Relaxed structures: amorphous SiO2/HfO2 with an oxide layer of 75% Sr and 25% Be

Each slab has the added oxide between SiO2 below and HfO2 above. Learned potentials melted, quenched and relaxed it. DFT then relaxed only its middle, for up to 12 steps.

A slab (Be2Hf24O104Si24Sr6), relaxed in r2SCAN:
160
Lattice="10.5 0 0 0 10.5 0 0 0 29" pbc="T T F"
O 0.8 4.905 5.328
O 2.121 7.28 5.312
O 3.674 9.359 5.617
O 4.831 1.484 5.722
O 0.813 2.128 5.673
O 10.127 7.461 5.683
O 3.021 3.514 5.789
Si 0.868 6.426 5.896
O 6.137 9.443 5.952
Si 1.425 3.586 6.077
O 0.05 10.174 6.086
Si 4.831 10.38 6.196
Si 3.241 7.932 6.284
Si 4.372 2.923 6.477
O 5.405 4.219 6.462
O 4.287 6.705 6.468
Si 9.913 8.779 6.637
O 6.742 6.724 6.705
Si 0.687 0.964 6.823
Si 6.857 8.357 6.949
O 8.355 8.876 6.867
Si 5.452 5.758 7.075
O 1.055 6.288 7.514
O 2.126 0.716 7.566
O 1.073 3.748 7.652
O 2.691 8.242 7.801
O 4.603 10.493 7.788
O 10.264 1.556 8.047
O 4.023 2.496 8.02
O 0.096 8.623 8.099
Si 3.498 0.993 8.418
Si 1.317 7.613 8.404
O 6.269 8.581 8.434
O 5.309 5.519 8.682
Si 0.381 2.865 8.806
O 9.818 3.866 9.483
O 3.45 1.107 10.048
O 1.331 2.379 9.968
Si 4.438 5.122 10.004
O 1.306 7.568 10.026
Si 6.644 8.383 9.997
O 3.533 3.787 10.056
O 3.353 6.242 10.31
O 8.103 7.84 10.446
Si 2.786 2.503 10.632
O 5.559 7.445 10.787
O 6.135 9.717 10.849
Si 9.496 4.299 10.993
Si 2.548 7.406 11.059
O 3.38 8.825 11.094
O 7.943 3.875 11.161
O 5.479 4.814 11.162
O 9.655 5.89 11.277
Si 4.938 8.772 11.581
Si 8.626 7.053 11.824
Si 6.818 4.676 11.962
O 10.346 3.436 12.061
O 2.461 2.686 12.22
O 7.384 6.115 12.469
O 2.27 7.046 12.6
O 5.463 1.246 12.787
Si 1.145 3.335 13.031
O 9.058 8.019 12.996
O 5.07 8.846 13.151
O 6.448 3.879 13.31
Sr 7.278 9.866 13.524
O 1.387 4.865 13.563
Si 5.999 2.366 13.758
Si 2.347 6.177 14.015
Sr 3.749 0.089 14.217
O 0.914 2.369 14.282
O 3.683 5.42 14.459
O 7.254 1.802 14.643
O 4.896 2.606 14.945
Sr 5.949 5.904 14.854
O 1.895 7.198 15.22
O 7.143 7.965 15.397
Sr 9.283 2.961 15.642
Sr 2.68 3.411 15.639
Sr 9.561 7.001 15.554
O 5.812 10.155 15.642
O 4.499 7.831 16.049
O 7.847 4.952 16.121
O 0.573 4.731 16.233
Si 5.909 8.611 16.212
Hf 5.937 1.587 16.46
Be 2.949 7.502 16.517
O 3.784 1.017 16.673
O 7.889 1.345 17.1
O 2.72 6.245 17.715
O 2.654 8.742 17.735
O 5.602 3.287 17.81
O 6.291 8.719 17.823
O 9.482 6.216 17.928
O 9.209 8.84 17.902
O 5.903 6.006 17.978
O 2.514 3.72 18.059
O 9.426 3.654 18.05
Hf 0.66 4.932 18.113
Hf 7.788 5.064 18.09
O 5.794 0.595 18.308
Hf 3.748 10.416 18.328
Hf 4.221 5.034 18.441
Hf 7.885 10.312 18.432
O 1.874 0.734 18.815
O 9.828 0.691 18.953
Be 0.61 10.384 19.116
Hf 2.49 7.642 19.454
Hf 6.002 7.587 19.537
Hf 9.476 7.651 19.454
Hf 5.867 2.248 19.61
Hf 9.213 2.448 19.628
Hf 2.46 2.482 19.633
O 0.801 6.505 19.573
O 7.722 6.518 19.663
O 4.193 6.477 19.84
O 4.071 1.296 19.868
O 7.527 3.769 19.879
O 4.174 9.015 19.939
O 7.593 1.234 19.95
O 0.63 3.493 19.971
O 0.705 9.075 19.96
O 4.186 3.791 20.052
O 7.622 9.004 20.067
O 2.399 2.61 21.673
O 5.896 2.611 21.675
O 9.398 2.606 21.677
O 2.398 7.858 21.689
O 5.897 7.859 21.689
O 9.397 7.855 21.688
O 2.398 5.136 21.874
O 5.904 5.136 21.879
O 9.401 5.134 21.875
O 2.399 10.384 21.877
O 5.901 10.384 21.879
O 9.399 10.379 21.881
Hf 0.649 4.021 22.159
Hf 4.149 4.024 22.159
Hf 7.651 4.022 22.162
Hf 0.65 9.269 22.172
Hf 4.149 9.271 22.172
Hf 7.648 9.269 22.174
Hf 2.4 1.36 23.258
Hf 5.9 1.359 23.26
Hf 9.4 1.355 23.261
Hf 2.4 6.603 23.268
Hf 5.901 6.605 23.27
Hf 9.401 6.602 23.268
O 7.645 2.648 23.632
O 0.652 2.65 23.63
O 4.146 2.652 23.63
O 0.65 7.897 23.644
O 4.148 7.897 23.644
O 7.645 7.896 23.646
O 0.65 0.211 23.691
O 4.15 0.213 23.689
O 7.65 0.21 23.694
O 0.649 5.456 23.69
O 4.149 5.457 23.688
O 7.655 5.455 23.693

A slab (Be2Hf24O104Si24Sr6), relaxed in r2SCAN:
160
Lattice="10.5 0 0 0 10.5 0 0 0 29" pbc="T T F"
O 8.537 1.519 5.413
O 7.627 9.33 5.449
O 7.318 6.586 5.515
O 9.685 7.836 5.645
O 8.149 4.062 5.688
O 0.241 3.421 5.756
O 1.026 5.926 5.919
Si 7.677 0.293 6.144
Si 9.214 2.897 6.072
O 5.529 4.662 6.06
Si 8.112 7.9 6.079
Si 7.079 5.138 6.25
O 2.837 4.144 6.307
Si 0.442 7.311 6.498
O 6.146 0.677 6.577
Si 1.261 4.443 6.557
O 1.574 8.473 6.764
Si 4.309 4.074 6.986
O 4.557 2.524 7.298
O 8.451 0.153 7.561
O 9.367 2.627 7.67
O 7.882 7.853 7.7
O 7.405 5.312 7.841
Si 5.653 1.527 7.896
O 10.353 6.924 7.949
O 3.285 7.091 8.061
Si 2.449 8.462 8.147
O 0.984 4.418 8.177
Si 8.473 1.536 8.43
O 4.376 4.827 8.42
O 7.002 2.208 8.5
O 3.362 9.729 8.495
Si 7.291 6.694 8.689
O 5.745 7.101 8.838
Si 4.351 6.326 8.996
O 5.155 0.829 9.217
Si 0.029 7.596 9.4
O 1.457 8.384 9.442
Si 0.71 4.693 9.741
O 9.121 0.982 9.806
O 9.454 8.706 9.831
Si 3.973 10.451 9.812
O 7.939 6.478 10.153
O 2.159 4.378 10.318
O 0.319 6.235 10.254
O 10.154 3.707 10.46
O 2.956 0.962 10.572
O 4.105 6.004 10.584
O 4.734 9.36 10.732
Si 9.039 10.077 10.653
O 7.441 10.005 11.008
Si 3.244 4.848 11.417
Si 6.112 9.33 11.683
O 3.875 3.294 11.757
Si 7.766 6.758 11.791
Si 2.843 1.954 11.905
O 6.496 7.787 11.918
O 10.068 10.121 11.882
Si 10.366 3.348 12.067
O 1.317 2.482 12.161
O 9.197 2.302 12.523
Sr 6.82 3.098 12.5
O 9.097 7.296 12.531
Sr 1.16 7.458 12.518
O 7.492 5.418 12.672
O 2.657 5.503 12.717
O 10.396 4.681 12.941
Be 3.999 10.134 12.95
O 5.582 10.266 12.887
O 3.269 0.991 13.115
O 3.452 8.749 13.305
Hf 9.918 0.653 13.62
Hf 8.865 6.054 14.339
O 8.318 0.083 14.488
Sr 1.599 4.482 14.741
O 0.358 1.992 14.826
O 6.45 2.807 14.752
O 0.26 6.801 14.762
Si 3.851 8.197 14.796
O 0.506 9.786 14.851
O 2.97 6.889 15.172
O 5.386 8.132 15.157
Sr 5.613 0.448 15.348
O 9.34 4.429 15.391
O 8.079 7.628 15.415
O 6.642 5.448 15.498
O 3.007 9.368 15.754
Si 6.447 3.897 15.937
Be 6.526 7.135 15.901
Hf 1.596 0.78 16.001
O 3.281 1.904 16.042
Hf 1.356 7.998 15.981
Hf 8.765 9.473 16.143
Hf 9.586 2.944 16.649
O 5.005 3.723 16.775
O 9.867 0.781 16.876
O 1.04 3.303 16.96
O 7.175 10.271 16.98
O 7.5 3.373 17.12
O 10.305 8.509 17.172
Si 4.091 2.442 17.377
O 6.258 7.24 17.476
O 1.92 7.053 17.655
O 1.607 0.182 17.833
O 4.882 1.093 17.844
Sr 4.358 5.83 17.955
O 3.218 3.273 18.467
O 9.627 3.783 18.523
O 9.039 6.575 18.692
Hf 10.239 0.208 18.902
Hf 6.974 0.3 18.943
Hf 0.343 7.275 18.922
O 8.621 1.521 19.047
Hf 1.229 3.62 18.962
O 8.564 9.352 18.996
Hf 7.338 7.405 19.093
Hf 7.698 3.569 19.229
Sr 3.41 10.059 19.28
O 6.505 5.407 19.536
O 5.991 9.095 19.643
O 0.784 1.85 19.702
O 6.306 2.166 19.67
O 1.008 5.491 19.665
O 0.8 9.062 19.717
O 2.246 0.253 21.316
O 7.492 0.261 21.292
O 2.247 3.746 21.314
O 7.494 3.751 21.294
O 2.245 7.25 21.317
O 7.492 7.255 21.296
O 4.963 0.254 21.495
O 10.219 0.25 21.5
O 10.219 3.748 21.502
O 4.965 3.753 21.497
O 4.963 7.255 21.494
O 10.22 7.251 21.504
Hf 0.837 1.999 21.796
Hf 6.082 2.004 21.776
Hf 0.834 5.499 21.799
Hf 6.081 5.504 21.777
Hf 0.835 9.002 21.799
Hf 6.08 9.006 21.775
Hf 3.501 0.252 22.897
Hf 8.743 0.253 22.881
Hf 8.742 3.749 22.882
Hf 3.501 3.75 22.896
Hf 3.502 7.252 22.896
Hf 8.742 7.252 22.883
O 7.45 9.011 23.246
O 2.206 2.003 23.273
O 4.651 2.001 23.314
O 7.45 2.008 23.253
O 9.892 1.998 23.315
O 2.204 5.501 23.273
O 4.649 5.503 23.311
O 7.449 5.506 23.25
O 9.889 5.499 23.314
O 2.206 9.003 23.273
O 4.65 9.002 23.313
O 9.89 9.002 23.316

A slab (Be2Hf24O104Si24Sr6), relaxed in r2SCAN:
160
Lattice="10.5 0 0 0 10.5 0 0 0 29" pbc="T T F"
O 0.289 7.352 5.385
O 8.168 8.371 5.384
O 7.539 0.433 5.544
O 5.524 9.154 5.515
O 8.546 5.795 5.593
O 2.95 8.216 5.59
O 7.878 3.098 5.919
Si 9.219 7.242 5.918
Si 7.068 9.426 5.985
O 3.415 0.221 6.246
Si 4.06 9.236 6.245
O 9.895 1.526 6.312
O 10.325 4.081 6.29
Si 1.636 7.568 6.311
Si 8.265 1.59 6.421
O 1.94 2.366 6.439
Si 8.732 4.411 6.412
Si 0.412 2.685 6.855
O 2.099 6.208 7.084
Si 2.875 1.327 7.29
O 9.375 7.399 7.535
O 1.203 8.597 7.501
O 7.112 9.356 7.617
O 4.313 8.902 7.796
O 4.19 2.051 7.935
O 7.849 1.303 7.999
O 8.316 4.594 7.956
O 9.588 9.929 8.249
Si 10.303 8.498 8.299
O 1.874 0.763 8.479
O 0.317 2.795 8.484
O 5.764 4.244 8.485
O 3.12 4.274 8.509
Si 2.657 5.803 8.559
Si 8.041 10.284 8.585
Si 4.426 3.384 8.838
O 3.954 6.67 9.015
Si 7.276 4.476 9.191
Si 4.076 8.285 9.248
Si 0.983 1.73 9.453
O 1.476 5.86 9.648
O 0.007 8.036 9.834
O 7.362 5.989 9.974
O 2.692 8.788 9.983
O 7.723 10.055 10.129
O 10.393 0.873 10.285
O 5.259 8.605 10.267
O 4.468 2.965 10.431
O 7.524 3.454 10.361
O 1.769 2.628 10.537
Si 0.586 6.747 10.63
O 4.952 0.412 11.21
O 9.854 5.881 11.196
Si 8.255 6.313 11.32
O 8.367 7.926 11.621
Si 2.258 8.823 11.555
Si 7.911 9.473 11.63
Si 4.641 1.893 11.717
Si 10.498 0.464 11.845
O 1.59 7.309 11.84
Si 5.097 9.292 11.771
Sr 5.32 5.061 11.877
O 1.064 9.793 11.993
Si 1.828 2.687 12.154
O 9.021 10.491 12.331
O 3.532 9.268 12.396
O 3.164 1.795 12.516
Sr 8.055 2.775 12.54
O 7.651 5.482 12.548
O 5.272 7.451 12.531
O 6.563 9.615 12.481
O 0.468 1.821 12.633
O 5.612 2.665 12.73
O 2.009 4.076 12.882
Si 5.157 7.349 14.126
Sr 2.22 5.983 14.24
O 5.194 5.729 14.428
O 9.02 3.714 14.641
O 3.717 7.855 14.698
Sr 7.726 5.753 14.943
O 6.401 8.007 14.927
Sr 3.181 2.274 15.084
Be 3.508 9.223 15.397
O 2.186 9.883 15.627
O 1.053 1.751 15.717
Be 6.14 9.103 15.948
O 8.595 0.84 15.953
Hf 9.757 2.44 15.951
O 4.802 9.92 15.962
O 2.307 4.589 16.173
Hf 1.504 0.211 17.236
Sr 4.989 5.353 17.164
O 6.803 9.272 17.335
O 7.138 3.924 17.423
O 3.341 1.528 17.47
O 10.084 3.929 17.475
O 7.112 6.571 17.497
O 10.184 6.49 17.602
O 3.034 6.694 17.622
Hf 1.462 5.407 17.742
O 6.597 1.252 17.836
O 10.182 1.351 17.808
Hf 8.393 0.163 17.864
O 0.109 9.341 17.852
Hf 4.901 0.045 17.957
Hf 8.524 5.194 18.145
O 2.937 9.598 18.296
O 4.853 3.751 18.922
Hf 6.787 7.877 19.048
Hf 6.684 2.788 19.12
O 1.658 3.953 19.093
Hf 10.146 7.916 19.127
Hf 3.251 2.593 19.229
Hf 10.291 2.692 19.249
Hf 3.395 7.852 19.203
O 5.146 9.075 19.273
O 8.443 9.087 19.253
O 1.486 1.42 19.648
O 8.474 1.385 19.603
O 8.508 3.89 19.623
O 5.049 6.63 19.581
O 1.453 6.902 19.61
O 4.873 1.312 19.689
O 8.513 6.601 19.669
O 3.238 2.558 21.305
O 6.734 2.555 21.304
O 10.238 2.553 21.304
O 3.23 7.806 21.3
O 6.737 7.803 21.302
O 10.24 7.803 21.302
O 3.237 0.031 21.496
O 6.737 0.028 21.494
O 10.237 0.027 21.493
O 3.236 5.279 21.495
O 6.738 5.278 21.495
O 10.237 5.275 21.491
Hf 1.488 1.148 21.787
Hf 4.988 1.148 21.788
Hf 8.488 1.145 21.786
Hf 1.486 6.397 21.784
Hf 4.987 6.395 21.783
Hf 8.489 6.394 21.784
Hf 3.236 3.812 22.888
Hf 6.737 3.81 22.887
Hf 10.237 3.811 22.886
Hf 3.235 9.06 22.884
Hf 6.736 9.06 22.884
Hf 10.237 9.059 22.885
O 1.487 2.52 23.259
O 4.988 2.521 23.26
O 8.486 2.519 23.256
O 1.485 4.962 23.313
O 4.986 4.962 23.313
O 8.488 4.961 23.314
O 1.486 7.769 23.258
O 4.983 7.77 23.251
O 8.489 7.769 23.254
O 1.486 10.211 23.314
O 4.987 10.21 23.313
O 8.486 10.21 23.313

A slab (Be2Hf24O104Si24Sr6), relaxed in r2SCAN:
160
Lattice="10.5 0 0 0 10.5 0 0 0 29" pbc="T T F"
O 8.62 4.161 5.359
O 0.747 5.16 5.517
O 5.714 4.137 5.551
O 2.702 7.331 5.644
O 5.277 7.773 5.831
O 3.892 2.138 5.979
Si 7.195 4.681 6.029
O 7.341 6.293 5.968
Si 10.064 4.243 6.179
Si 2.022 5.938 6.234
O 3.81 9.864 6.156
O 3.202 4.806 6.267
Si 4.367 3.67 6.402
Si 3.845 8.242 6.399
O 0.061 2.708 6.528
O 7.486 8.92 6.617
Si 6.628 7.547 6.685
O 9.301 0.423 6.797
Si 3.911 0.792 6.937
Si 8.727 9.537 7.448
O 9.757 8.275 7.53
O 7.202 4.192 7.567
O 9.688 4.899 7.63
O 1.394 6.51 7.616
Si 9.943 1.676 7.652
O 2.667 0.768 7.948
O 5.21 1.019 7.933
O 4.679 3.568 7.991
O 3.847 7.892 8.003
O 6.277 7.185 8.252
Si 0.535 7.675 8.337
Si 8.517 4.153 8.487
O 8.979 2.593 8.604
O 1.433 8.998 8.581
O 0.371 0.977 8.783
Si 5.148 2.332 8.92
O 8.257 10.079 8.899
Si 1.675 0.043 8.985
Si 4.896 7.31 9.109
O 10.062 7.701 9.718
O 2.221 3.766 9.787
O 6.448 2.533 9.874
O 8.247 4.944 9.902
O 4.117 6.139 9.896
O 4.037 1.951 10.071
Si 9.005 8.998 10.071
O 5.203 8.415 10.252
Be 1.217 4.561 10.521
O 2.042 10.425 10.557
O 6.272 0.128 10.835
O 10.402 4.014 10.829
Si 3.136 3.041 10.86
O 7.783 8.395 10.927
O 9.933 9.935 11.028
Si 6.668 1.651 11.277
Si 9.162 4.884 11.272
Si 6.319 9.042 11.275
O 1.843 5.802 11.422
Si 3.582 5.796 11.41
O 4.039 4.223 11.562
Si 0.928 9.785 11.613
O 8.22 1.741 11.721
O 1.293 8.242 11.788
O 9.76 6.289 11.879
O 2.457 2.273 12.094
Sr 4.031 0.245 12.268
Si 0.749 6.794 12.319
O 5.691 2.038 12.507
O 8.323 4.179 12.509
Be 1.125 1.778 12.588
O 4.149 6.527 12.664
O 5.883 8.964 12.789
O 1.186 0.201 12.9
Si 8.794 2.617 12.997
O 10.394 2.444 13.088
Sr 5.738 4.441 13.444
O 0.826 6.877 13.882
O 8.182 2.162 14.393
Sr 3.732 7.603 14.906
Sr 7.288 7.853 14.93
Sr 10.388 0.417 15
O 5.632 6.107 15.33
Sr 6.21 1.364 15.5
O 5.588 9.46 15.644
O 5.404 3.58 15.692
O 9.323 8.93 15.704
O 1.797 8.956 15.708
O 9.199 5.975 15.856
Hf 0.323 7.142 15.869
O 1.993 5.932 15.992
Si 5.551 4.971 16.507
O 0.341 3.402 17.167
O 0.327 0.458 17.28
O 7.001 5.123 17.338
O 7.341 0.319 17.439
Hf 9.124 4.609 17.449
O 4.168 5.277 17.416
O 7.303 8.139 17.424
O 3.862 8.151 17.393
O 3.863 0.314 17.451
Hf 1.988 4.629 17.516
Hf 2.205 9.431 17.627
Hf 5.552 9.369 17.634
O 0.332 8.394 17.673
O 0.284 5.861 17.762
Hf 8.956 9.354 17.752
O 2.362 2.724 18.416
O 8.842 2.681 18.406
Hf 0.37 1.788 18.648
O 5.616 2.492 18.558
Hf 3.911 1.554 19.026
Hf 3.968 6.743 18.992
Hf 7.217 6.709 19.028
Hf 7.294 1.557 19.067
O 5.58 7.925 19.167
O 8.999 7.892 19.233
O 2.215 7.982 19.195
O 2.004 0.324 19.347
O 8.879 5.327 19.331
Hf 0.404 7.168 19.316
O 5.595 0.115 19.428
O 9.13 0.246 19.369
O 2.18 5.437 19.359
O 5.594 5.511 19.514
O 0.327 3.631 21.01
O 3.826 3.636 21.007
O 7.334 3.631 21.009
O 0.331 8.88 21.017
O 3.829 8.885 21.015
O 7.338 8.88 21.018
O 0.326 0.908 21.213
O 3.828 0.91 21.207
O 7.331 0.907 21.212
O 0.329 6.159 21.21
O 3.83 6.163 21.203
O 7.331 6.159 21.207
Hf 2.08 5.048 21.491
Hf 5.579 5.049 21.49
Hf 9.08 5.046 21.495
Hf 2.077 10.297 21.5
Hf 5.578 10.297 21.499
Hf 9.08 10.294 21.504
Hf 0.327 2.386 22.598
Hf 3.827 2.386 22.592
Hf 7.328 2.383 22.596
Hf 0.33 7.631 22.602
Hf 3.832 7.633 22.597
Hf 7.333 7.63 22.601
O 2.078 1.24 23.022
O 5.576 1.24 23.02
O 9.076 1.238 23.026
O 2.077 3.681 22.966
O 5.576 3.68 22.962
O 9.078 3.679 22.971
O 2.083 6.486 23.019
O 5.58 6.486 23.018
O 9.079 6.484 23.023
O 2.079 8.929 22.974
O 5.581 8.928 22.971
O 9.083 8.927 22.98

A slab (Be2Hf24O104Si24Sr6), relaxed in r2SCAN:
160
Lattice="10.5 0 0 0 10.5 0 0 0 29" pbc="T T F"
O 6.755 5.609 5.446
O 3.919 6.022 5.437
O 9.316 6.219 5.454
O 10.026 8.776 5.453
O 8.464 3.611 5.621
O 1.366 6.71 5.619
O 8.96 0.891 5.835
Si 8.218 5.173 6.02
Si 10.4 7.28 6.021
O 2.693 2.35 6.133
Si 5.292 5.45 6.12
O 5.055 3.831 6.188
O 0.951 0.298 6.301
Si 9.948 10.167 6.303
Si 8.991 2.382 6.54
Si 2.692 6.386 6.471
O 4.995 1.237 6.828
Si 4.161 2.634 6.805
O 0.071 2.704 6.812
Si 1.38 1.749 6.899
O 3.12 7.67 7.365
O 5.299 9.043 7.439
O 5.401 6.365 7.487
O 2.547 5.173 7.564
O 8.339 5.241 7.639
O 10.437 7.407 7.652
O 9.418 9.768 7.801
O 8.08 2.36 7.894
Si 5.199 0.071 7.954
Si 4.609 7.704 8.022
O 3.86 3.095 8.327
O 1.715 1.569 8.462
O 6.625 0.3 8.662
Si 9.597 8.398 8.651
O 3.906 0.121 8.932
Si 3.162 4.442 8.892
O 8.208 7.57 8.921
Si 8.342 5.941 9.08
Si 7.402 1.604 9.157
Si 3.142 1.758 9.342
O 4.294 5.306 9.537
O 4.615 7.931 9.582
O 6.231 2.612 9.675
O 2.278 3.464 9.838
O 6.927 5.577 9.903
O 0.102 8.757 9.875
O 9.567 5.582 10.032
O 8.357 1.163 10.398
Si 5.495 5.421 10.63
O 3.941 1.876 10.776
Si 5.417 2.521 11.098
O 2.468 7.924 11.094
Si 4.102 7.951 11.113
Si 0.913 8.518 11.31
Sr 0.44 2.485 11.424
O 5.381 4.082 11.566
Si 10.138 5.782 11.587
O 4.92 6.574 11.629
O 0.884 4.819 11.704
O 8.431 3.153 11.847
O 0.048 7.303 11.938
O 4.721 9.18 11.927
Si 7.94 1.576 11.99
O 6.282 1.592 12.076
O 0.849 9.791 12.274
O 8.985 5.489 12.721
O 8.563 0.883 13.235
Si 8.769 3.946 13.306
Si 4.425 9.287 13.573
O 10.213 3.281 13.664
O 2.966 9.864 13.734
Be 1.479 9.801 13.777
Sr 1.542 4.779 14.11
Sr 5.599 5.424 14.087
O 4.718 7.79 14.166
O 7.607 3.849 14.352
O 4.853 3.131 14.53
O 5.468 10.105 14.5
Sr 6.613 1.601 15.039
O 0.844 9.851 15.194
Sr 10.251 1.69 15.481
O 3.447 5.464 15.454
O 1.935 2.911 15.698
O 0.805 6.28 15.686
Sr 9.383 7.669 15.686
O 6.649 6.727 15.827
Hf 5.635 8.488 15.924
Hf 3.82 3.481 16.093
O 7.56 9.287 16.156
O 3.306 8.273 16.581
Hf 2.347 6.41 16.862
Hf 1.799 9.63 17.026
O 8.522 1.084 17.119
O 3.676 1.753 17.247
O 5.995 0.32 17.448
O 10.439 3.634 17.448
Si 7.549 10.308 17.442
O 5.168 4.56 17.452
O 0.768 0.83 17.635
O 0.673 8.139 17.586
O 2.559 4.501 17.744
Hf 6.65 6.072 17.837
O 5.61 7.899 17.843
Hf 1.725 2.651 17.973
O 8.428 6.987 18.112
O 7.718 4.428 18.393
O 8.37 9.705 18.74
O 3.127 9.914 18.678
O 3.16 6.539 18.907
Hf 4.534 1.031 19.017
Hf 9.681 0.895 19.114
Be 7.174 3.136 19.091
Hf 9.609 4.232 19.102
Hf 4.08 4.596 19.203
Hf 9.803 7.926 19.16
Hf 4.213 8.255 19.212
O 8.454 2.45 19.512
O 3.177 2.7 19.471
O 5.765 2.706 19.529
O 0.094 6.091 19.579
O 5.647 6.051 19.642
O 0.461 2.614 19.655
O 0.251 9.694 19.704
O 5.469 9.77 19.749
O 4.418 0.916 21.288
O 9.668 0.921 21.285
O 4.422 4.416 21.288
O 9.671 4.422 21.287
O 4.424 7.921 21.291
O 9.675 7.914 21.288
O 1.693 0.915 21.481
O 6.942 0.917 21.485
O 1.697 4.416 21.483
O 6.946 4.417 21.482
O 1.702 7.915 21.482
O 6.949 7.914 21.484
Hf 0.579 2.666 21.769
Hf 5.828 2.667 21.772
Hf 0.581 6.167 21.772
Hf 5.832 6.166 21.772
Hf 0.581 9.664 21.768
Hf 5.83 9.665 21.773
Hf 3.164 0.914 22.87
Hf 8.413 0.916 22.87
Hf 3.164 4.414 22.872
Hf 8.416 4.417 22.871
Hf 3.167 7.915 22.873
Hf 8.418 7.915 22.872
O 4.455 2.665 23.24
O 9.706 2.669 23.238
O 4.459 6.163 23.241
O 9.71 6.166 23.244
O 4.459 9.667 23.246
O 9.708 9.668 23.236
O 2.015 2.664 23.298
O 7.265 2.668 23.299
O 2.018 6.166 23.302
O 7.269 6.166 23.301
O 2.017 9.664 23.297
O 7.267 9.665 23.298

A slab (Be2Hf24O104Si24Sr6), relaxed in r2SCAN:
160
Lattice="10.5 0 0 0 10.5 0 0 0 29" pbc="T T F"
O 10.09 9.16 5.342
O 9.346 1.275 5.426
O 10.116 6.56 5.411
O 9.196 4.045 5.558
O 2.081 8.043 5.651
Si 0.441 7.893 5.923
O 7.469 5.895 6.092
Si 9.2 10.285 6.118
Si 9.087 5.543 6.203
O 4.703 9.292 6.242
O 7.614 9.796 6.214
Si 9.341 2.633 6.347
O 5.853 1.203 6.408
O 4.55 5.86 6.398
Si 3.198 8.731 6.723
Si 6.062 10.117 6.753
O 5.995 3.833 6.869
Si 6.083 5.442 6.865
O 0.166 2.857 7.249
O 8.076 2.392 7.326
O 2.293 9.936 7.318
Si 6.465 2.39 7.351
O 10.027 10.475 7.523
Si 3.392 6.002 7.6
O 0.282 7.858 7.565
O 1.754 5.787 7.666
O 9.614 5.577 7.779
O 3.493 7.612 7.876
Si 1.002 10.329 8.217
O 6.267 6.156 8.308
Si 0.398 6.431 8.375
O 6.15 9.936 8.37
O 3.85 4.76 8.569
O 1.461 1.271 8.799
Si 0.568 2.601 8.791
O 6.029 2.026 8.869
O 1.451 3.788 9.447
Si 6.277 0.567 9.523
O 0.935 9.425 9.545
O 9.782 2.396 9.75
Si 3.034 4.042 9.803
Si 6.155 6.201 9.946
O 0.406 6.62 9.985
O 7.719 0.64 10.238
O 3.524 2.582 10.322
O 4.757 6.993 10.295
O 4.971 0.265 10.414
O 7.201 7.319 10.546
O 6.204 4.853 10.745
Si 8.837 1.648 10.893
O 2.557 7.942 10.933
Si 1.721 9.321 10.927
O 2.956 5.183 10.951
Si 3.829 1.165 11.089
O 2.531 0.157 11.303
Si 3.551 6.682 11.261
Si 0.239 7.091 11.554
O 9.902 0.757 11.78
O 8.305 2.794 11.848
O 9.234 6.787 11.943
O 0.475 8.747 11.932
Si 7.776 7.534 12.028
O 7.931 9.156 12.296
O 4.479 1.544 12.502
Sr 0.276 3.318 12.554
O 1.091 6.233 12.638
Sr 6.622 4.152 12.903
O 3.704 6.688 12.879
Hf 9.443 9.882 13.245
O 7.149 6.918 13.387
O 2.075 2.141 13.665
Si 2.33 6.556 13.777
Si 3.689 2.015 13.858
O 4.349 3.502 14.107
O 9.233 3.744 14.414
O 8.891 0.942 14.473
O 9.259 8.297 14.476
O 2.238 5.197 14.642
Be 7.714 7.884 14.552
O 1.982 7.789 14.698
O 3.996 0.872 14.961
Be 3.204 4.066 15.01
Si 8.887 2.421 15.282
Sr 6.224 0.337 15.452
Sr 10.243 6.026 15.476
O 6.875 8.493 15.649
Sr 1.758 1.082 15.934
O 7.385 2.553 15.984
O 2.972 3.193 16.232
O 10.079 2.295 16.408
Sr 3.126 8.023 16.911
O 0.978 6.814 17.463
O 5.247 7.069 17.518
O 8.618 7.112 17.547
Hf 6.8 8.279 17.634
O 1.241 9.631 17.612
O 5.336 9.817 17.554
O 5.073 4.516 17.704
O 8.591 4.526 17.692
O 8.595 9.682 17.792
Hf 6.806 3.404 17.871
Hf 3.465 3.257 18.091
O 1.418 4.061 18.105
Hf 10.197 8.282 18.124
Hf 10.082 3.17 18.271
O 2.88 1.347 18.432
O 5.329 2.09 18.46
O 8.148 2.146 18.709
O 3.165 6.829 19.149
Hf 4.946 0.277 19.218
O 0.043 1.495 19.227
Hf 5.018 5.964 19.212
Hf 1.57 0.143 19.328
Hf 1.479 5.771 19.265
Hf 8.471 5.877 19.326
Hf 8.644 0.372 19.365
O 6.824 7.082 19.469
O 6.811 4.482 19.697
O 10.235 6.975 19.658
O 3.339 4.399 19.804
O 10.275 9.561 19.823
O 3.321 9.695 19.83
O 6.776 9.998 19.774
O 10.111 4.451 19.856
O 1.522 0.386 21.46
O 5.033 0.381 21.464
O 8.533 0.386 21.462
O 1.517 5.634 21.457
O 5.032 5.631 21.459
O 8.521 5.637 21.46
O 5.025 3.105 21.648
O 1.528 8.361 21.646
O 1.522 3.111 21.651
O 8.523 3.11 21.652
O 5.03 8.358 21.652
O 8.528 8.359 21.657
Hf 3.274 4.224 21.938
Hf 6.774 4.228 21.943
Hf 10.271 4.229 21.941
Hf 3.278 9.477 21.943
Hf 6.781 9.476 21.946
Hf 10.278 9.481 21.944
Hf 1.523 1.644 23.042
Hf 5.026 1.643 23.043
Hf 8.525 1.643 23.043
Hf 1.524 6.894 23.037
Hf 5.027 6.891 23.04
Hf 8.527 6.891 23.044
O 3.275 0.352 23.411
O 6.782 0.353 23.415
O 10.278 0.353 23.417
O 3.275 5.601 23.402
O 6.776 5.601 23.416
O 10.272 5.603 23.412
O 3.274 2.793 23.468
O 6.771 2.794 23.472
O 10.273 2.795 23.47
O 3.275 8.041 23.468
O 6.775 8.043 23.474
O 10.281 8.044 23.47
